Relaxed point defects in InAl4Sb5 (Imm2)

Each is one defect in a periodic cell, named by the atoms that it adds and removes. Nearby atoms may have rearranged, and its site needn't be the most stable one. Unless it was free, the lattice is the bulk crystal's, which may come from another functional.

One Al vacancy (Al23In6Sb30, net moment 1 μB), relaxed in r2SCAN+rVV10:
59
Lattice="-13.2044 0 0 33.0111 11.0107 3.1152 30.8103 0 -12.4606" pbc="T T T"
Sb 26.389 2.302 -10.867
Sb 30.817 2.33 -10.874
Sb 35.218 2.316 -10.881
Al 19.817 2.259 -9.359
Al 28.601 2.271 -9.363
Al 37.415 6.545 -9.356
Al 24.193 2.184 -9.317
Al 46.218 6.628 -9.265
In 55.014 10.928 -9.264
Al 41.856 6.648 -9.243
In 59.398 10.9 -9.231
Sb 6.591 0.002 -7.941
Sb 24.208 4.379 -7.762
Sb 33.013 4.403 -7.761
Sb 50.616 8.686 -7.764
Sb 28.62 4.411 -7.75
Sb 42.01 8.727 -7.519
Sb 46.007 8.659 -7.52
In 8.901 0.003 -6.331
Al 35.169 8.752 -6.286
Al 39.646 8.766 -6.271
In 4.39 0.021 -6.215
Al 26.407 4.446 -6.224
Al 22.008 4.46 -6.228
Al 30.822 4.496 -6.211
Sb 43.976 10.74 -5.116
Sb 30.84 6.759 -4.803
Sb 48.411 11.009 -4.845
Sb 8.809 2.299 -4.655
Sb 13.173 2.264 -4.669
Sb 26.415 6.618 -4.651
Sb 17.61 2.339 -4.611
Sb 35.223 6.622 -4.644
Al 19.767 6.574 -3.177
Al 28.677 6.605 -3.197
In 46.097 10.975 -3.245
Al 6.618 2.244 -3.105
Al 10.99 2.237 -3.111
Al 15.387 2.247 -3.132
Al 24.217 6.566 -3.119
Sb 15.407 4.438 -1.572
Sb 28.614 8.716 -1.555
Sb 33.006 8.703 -1.553
Sb 11.013 4.408 -1.525
Sb 19.818 4.431 -1.535
Sb 24.215 8.7 -1.515
In -0.012 0 0.001
Al 4.392 4.454 -0.016
Al 8.816 4.463 0.018
Al 13.218 4.483 0.002
Al 22.001 8.758 -0.014
Al 26.426 8.77 0
Al 30.808 8.751 -0.021
Sb 26.408 11.006 1.446
Sb 30.77 10.987 1.432
Sb 35.22 11.004 1.416
Sb 8.841 6.632 1.622
Sb 13.217 6.633 1.62
Sb 17.588 6.613 1.597
